Relaxed structures from a DFT study of an ordered monolayer of the thiol C8H18S (R-SH → RS* + H*, R = octyl, H* on a surface anion) on bare monoclinic ZrO2(-111)

They can include metastable forms, forms that only their symmetry keeps from distorting, and reference structures, such as a clean host or a free molecule. Many lattices were held, and may come from another functional. Learned potentials proposed many of the starting structures, and made any amorphous part.

A slab (16 C, 36 H, 24 O, 2 S and 12 Zr atoms), relaxed in rev-vdW-DF2 with the first 12 atoms held:
90
Lattice="6.3199 3.705 0 -5.6504 3.705 0 0 0 42" pbc="T T F"
O -3.968 3.232 1
O 5.032 4.147 1.446
O -1.214 4.237 1.537
Zr -2.443 2.347 1.899
O 2.582 4.364 1.927
O 1.8 2.027 2.142
Zr 3.832 2.599 2.155
Zr 0.589 0.353 2.428
Zr 0.657 3.833 2.431
O 0.226 5.848 2.948
O -0.562 2.257 3.149
O -3.377 3.098 3.498
O 3.758 2.942 4.146
O 1.041 3.9 4.525
O 0.249 0.312 4.746
Zr -0.102 5.772 5.062
Zr -0.272 2.298 5.336
O -1.389 4.169 5.287
Zr -3.365 3.561 5.517
O -2.234 1.724 5.573
Zr 2.794 3.856 5.777
O 1.803 1.863 6.114
O 1.648 5.687 6.301
O 4.578 3.003 6.648
O -0.263 2.664 7.406
O -3.043 3.607 7.724
O 2.452 3.734 7.89
Zr 1.487 1.746 8.284
Zr 4.544 3.282 8.631
Zr 2.062 5.705 8.557
O -5.385 3.836 8.743
O 0.045 5.145 8.708
Zr -1.269 3.575 8.991
O -2.225 1.582 9.202
O -2.364 5.465 9.359
O 0.474 2.666 9.956
H 0.977 3.335 10.497
S 1.92 5.326 11.131
H -0.433 5.9 11.213
H 0.622 7.345 11.205
C 0.489 6.339 11.641
H -2.697 2.713 11.777
H 1.742 1.116 11.879
H 3.074 2.271 11.928
S -1.743 3.73 11.889
C -2.949 5.041 12.375
H -0.727 1.144 13.101
H 4.148 3.847 13.102
C 0.368 6.447 13.154
C 5.157 3.935 13.548
H -0.03 5.503 13.569
H 1.378 6.567 13.588
H 0.675 2.596 13.84
H 2.116 3.605 13.85
C -3.107 5.182 13.892
C 1.681 2.688 14.291
H -3.542 4.257 14.31
H -2.107 5.28 14.353
H -1.554 2.551 14.961
H 3.262 5.338 14.969
C 5.042 4.121 15.056
C -2.05 1.677 15.425
H -0.263 0.46 15.496
H 4.56 3.235 15.509
C 1.547 2.866 15.811
H -0.235 4.101 15.763
H 1.273 5.015 15.787
H 1.053 1.978 16.247
C 0.774 4.126 16.219
H 2.555 2.9 16.267
H -3.921 3.176 16.768
H -2.39 4.046 16.797
C -2.186 1.903 16.927
C -2.928 3.197 17.257
H -1.182 1.923 17.392
H 3.609 4.749 17.387
C 0.64 4.317 17.734
H -1.108 5.591 17.66
H 0.419 6.468 17.681
C -0.103 5.6 18.121
H 0.12 3.445 18.173
H 1.646 4.326 18.194
C -3.094 3.439 18.754
H -3.622 4.384 18.963
H -3.664 2.623 19.223
H -2.114 3.483 19.255
C -0.241 5.804 19.63
H 4.872 3.034 19.859
H -0.796 4.977 20.1
H 0.743 5.858 20.12

A slab (16 C, 36 H, 24 O, 2 S and 12 Zr atoms), relaxed in rev-vdW-DF2 with the first 12 atoms held:
90
Lattice="6.3199 3.705 0 -5.6504 3.705 0 0 0 42" pbc="T T F"
O -3.968 3.232 1
O 5.032 4.147 1.446
O -1.214 4.237 1.537
Zr -2.443 2.347 1.899
O 2.582 4.364 1.927
O 1.8 2.027 2.142
Zr 3.832 2.599 2.155
Zr 0.589 0.353 2.428
Zr 0.657 3.833 2.431
O 0.226 5.848 2.948
O -0.562 2.257 3.149
O -3.377 3.098 3.498
O 3.758 2.942 4.147
O 1.04 3.901 4.525
O 0.248 0.309 4.744
Zr -0.107 5.773 5.067
Zr -0.27 2.294 5.328
O -1.388 4.167 5.294
Zr -3.366 3.554 5.515
O -2.235 1.721 5.565
Zr 2.792 3.86 5.78
O 1.811 1.861 6.105
O 1.644 5.687 6.306
O 4.57 3.003 6.653
O -0.265 2.64 7.395
O -3.047 3.593 7.721
O 2.446 3.741 7.894
Zr 1.495 1.736 8.266
Zr 4.528 3.289 8.64
Zr 2.045 5.718 8.579
O -5.404 3.848 8.717
O 0.04 5.149 8.71
Zr -1.256 3.564 8.967
O -2.26 1.581 9.241
O -2.371 5.453 9.353
O 0.523 2.682 9.923
H 1.017 3.347 10.463
H -0.536 6.129 11.136
S 1.822 5.586 11.211
H -0.181 0.181 11.344
H -2.984 3.228 11.549
S -1.745 3.911 11.665
C 0.33 6.553 11.681
H -1.306 1.681 12.364
H 0.144 2.699 12.458
C -0.929 2.654 12.703
H 3.581 2.364 13.08
H 3.929 4.078 13.202
C 0.045 6.485 13.189
H 0.294 5.468 13.545
C 4.244 3.09 13.579
H 0.741 7.164 13.717
H -3.217 2.201 14.194
C -1.153 2.864 14.201
H -3.02 3.951 14.178
H -0.576 3.742 14.54
C -2.614 3.023 14.623
H -0.71 1.991 14.72
H 1.953 2.363 15.003
H 2.138 4.117 15.043
C 4.009 3.027 15.089
C 2.537 3.178 15.475
H -1.262 5.767 15.48
H 4.606 3.808 15.597
C -2.807 3.066 16.14
H -4.655 4.186 16.106
H 1.447 6.141 16.087
C -4.27 3.244 16.543
H -2.412 2.135 16.59
H -2.201 3.888 16.569
H 0.238 2.514 16.904
H 0.432 4.265 16.919
C 2.294 3.172 16.985
H 2.685 2.23 17.418
C 0.822 3.331 17.365
H 2.883 3.983 17.456
H -0.719 0.648 17.979
H -0.245 6.305 17.956
C -4.509 3.256 18.054
C 0.335 7.121 18.425
H -3.92 4.072 18.515
H 2.202 6.024 18.494
C 0.581 3.343 18.873
H -0.488 3.458 19.114
H 0.93 2.406 19.336
H 1.125 4.17 19.355
C 5.727 3.426 19.931
H 4.655 3.548 20.153
H -0.054 0.545 20.424
H 0.409 6.191 20.399

A slab (16 C, 36 H, 24 O, 2 S and 12 Zr atoms), relaxed in rev-vdW-DF2 with the first 12 atoms held:
90
Lattice="6.3199 3.705 0 -5.6504 3.705 0 0 0 42" pbc="T T F"
O -3.968 3.232 1
O 5.032 4.147 1.446
O -1.214 4.237 1.537
Zr -2.443 2.347 1.899
O 2.582 4.364 1.927
O 1.8 2.027 2.142
Zr 3.832 2.599 2.155
Zr 0.589 0.353 2.428
Zr 0.657 3.833 2.431
O 0.226 5.848 2.948
O -0.562 2.257 3.149
O -3.377 3.098 3.498
O 3.765 2.955 4.15
O 1.051 3.919 4.532
O 0.243 0.309 4.752
Zr -0.108 5.776 5.07
O -1.401 4.167 5.224
Zr -0.28 2.313 5.329
Zr -3.367 3.569 5.504
O -2.231 1.719 5.589
Zr 2.806 3.851 5.799
O 1.787 1.876 6.095
O 1.65 5.694 6.341
O 4.554 2.918 6.68
O -0.256 2.772 7.381
O -3.022 3.638 7.653
O 2.429 3.752 7.907
Zr 1.483 1.777 8.235
Zr 2.083 5.77 8.517
O 0.249 0.17 8.572
Zr 4.568 3.287 8.691
Zr -1.321 3.59 8.987
O 0.161 5.16 9.002
O -2.21 1.553 9.076
O -2.361 5.456 9.281
O 0.391 2.636 9.951
H 0.894 3.233 10.537
S -3.17 3.051 10.979
H 2.442 1.69 11.411
H 0.816 1.019 11.489
S -0.621 6.359 11.569
H 0.73 6.49 11.661
C -3.798 4.556 11.815
H -1.273 1.227 12.334
H 3.461 4.202 12.351
C 4.509 4.024 12.648
C -3.724 4.582 13.34
H 0.28 2.276 13.411
H 1.862 3.04 13.414
H -2.671 4.502 13.673
C 1.297 2.186 13.839
H -4.255 3.713 13.772
C 4.591 3.808 14.154
H 4.066 2.877 14.436
H -1.839 2.227 14.498
H 5.642 3.685 14.473
H 2.922 5.13 14.451
C 3.954 5.021 14.837
H -0.492 3.702 15.234
H 1.063 4.521 15.282
C 1.2 2.362 15.354
C 0.501 3.675 15.723
H 0.648 1.51 15.795
H 2.21 2.333 15.807
C 3.907 5.017 16.364
H 2.197 6.327 16.439
H -2.577 3.46 16.473
H 3.374 4.118 16.727
H -1.388 1.248 16.779
C -3.107 2.576 16.876
H -1.397 5.209 17.021
H 0.139 6.066 17.052
C 0.324 3.917 17.221
C -0.41 5.228 17.52
H -0.232 3.074 17.672
H 1.312 3.926 17.719
C -3.212 2.708 18.394
H -4.961 3.98 18.377
H -3.433 4.86 18.381
H -2.199 2.698 18.841
C -3.947 3.984 18.819
H 2.588 5.53 18.812
C -0.593 5.5 19.011
H 4.526 2.745 19.19
H -1.171 4.697 19.493
H 0.379 5.557 19.526
C -4.051 4.158 20.333
H 1.069 1.381 20.598
H -4.595 3.319 20.796
H -3.053 4.199 20.8

A slab (8 C, 18 H, 24 O, 1 S and 12 Zr atoms), relaxed in rev-vdW-DF2 with the first 12 atoms held:
63
Lattice="6.3199 3.705 0 -5.6504 3.705 0 0 0 42" pbc="T T F"
O -3.968 3.232 1
O 5.032 4.147 1.446
O -1.214 4.237 1.537
Zr -2.443 2.347 1.899
O 2.582 4.364 1.927
O 1.8 2.027 2.142
Zr 3.832 2.599 2.155
Zr 0.589 0.353 2.428
Zr 0.657 3.833 2.431
O 0.226 5.848 2.948
O -0.562 2.257 3.149
O -3.377 3.098 3.498
O 3.767 2.965 4.145
O 1.051 3.916 4.526
O 0.243 0.315 4.753
Zr -0.098 5.774 5.055
O -1.399 4.167 5.211
Zr -0.278 2.316 5.342
Zr -3.366 3.577 5.511
O -2.222 1.721 5.614
Zr 2.794 3.858 5.784
O 1.788 1.882 6.101
O 1.655 5.698 6.318
O 4.534 2.897 6.656
O -0.225 2.825 7.394
O -2.994 3.668 7.668
O 2.444 3.756 7.903
Zr 1.507 1.787 8.265
O 0.252 0.178 8.486
Zr 2.089 5.771 8.532
Zr 4.572 3.285 8.619
O -2.15 1.561 9.015
Zr -1.305 3.595 8.999
O 0.154 5.194 9.02
O -2.344 5.487 9.363
O 0.405 2.619 9.981
H 0.921 3.195 10.577
S -3.314 2.847 10.894
H 5.763 3.779 10.866
H 1.407 1.262 11.658
H 3.398 3.765 11.821
C -4.372 3.915 11.947
C 0.48 7.205 11.874
H 0.405 6.104 11.953
H -1.128 1.545 12.726
H 1.049 3.896 12.69
C 3.795 3.604 12.843
C 5.219 4.161 12.905
H 3.816 2.509 13.002
H -3.994 3.799 12.979
H -1.368 3.987 13.536
C 1.403 3.752 13.733
H 2.859 5.35 13.691
C 2.843 4.255 13.844
H 1.373 2.66 13.916
H 5.634 4.013 13.922
H 0.453 5.544 14.465
C -1 3.938 14.576
C 0.433 4.46 14.679
H -1.063 2.885 14.895
H 3.212 4.08 14.873
H -1.691 4.522 15.206
H 0.795 4.35 15.718

A slab (8 C, 18 H, 24 O, 1 S and 12 Zr atoms), relaxed in rev-vdW-DF2 with the first 12 atoms held:
63
Lattice="6.3199 3.705 0 -5.6504 3.705 0 0 0 42" pbc="T T F"
O -3.968 3.232 1
O 5.032 4.147 1.446
O -1.214 4.237 1.537
Zr -2.443 2.347 1.899
O 2.582 4.364 1.927
O 1.8 2.027 2.142
Zr 3.832 2.599 2.155
Zr 0.589 0.353 2.428
Zr 0.657 3.833 2.431
O 0.226 5.848 2.948
O -0.562 2.257 3.149
O -3.377 3.098 3.498
O 3.767 2.973 4.144
O 1.051 3.909 4.521
O 0.246 0.32 4.75
Zr -0.099 5.774 5.059
O -1.4 4.169 5.209
Zr -0.273 2.315 5.329
Zr -3.367 3.575 5.514
O -2.213 1.725 5.626
Zr 2.795 3.864 5.784
O 1.792 1.884 6.111
O 1.655 5.693 6.298
O 4.535 2.908 6.658
O -0.209 2.858 7.385
O -2.99 3.657 7.676
O 2.466 3.77 7.915
Zr 1.53 1.785 8.274
O 0.246 0.198 8.452
Zr 4.571 3.307 8.625
Zr 2.092 5.774 8.558
Zr -1.268 3.593 8.958
O 0.137 5.221 8.992
O -2.138 1.598 9.095
O -2.334 5.474 9.36
O 0.427 2.639 9.97
H 0.954 3.159 10.608
H -0.08 0.373 10.829
S -3.709 2.748 10.978
H 3.973 3.349 11.581
C -5.196 3.581 11.657
H 0.109 5.377 11.849
H 0.788 0.687 12.322
C 0.191 6.331 12.405
H 1.656 2.957 12.523
C 4.447 3.233 12.578
H 4.528 4.262 12.976
H -2.191 5.077 13.094
H -0.638 2.636 13.393
H 0.627 6.079 13.389
C 3.514 2.413 13.468
C 2.106 3.003 13.536
H 2.168 4.08 13.782
H 1.205 1.21 14.361
C -0.272 2.795 14.426
C 1.174 2.305 14.526
H 3.94 2.356 14.489
H -0.295 3.888 14.587
H -1.213 1.018 15.277
H -2.253 2.463 15.289
C -1.216 2.113 15.415
H 1.55 2.463 15.556
H -0.915 2.316 16.455
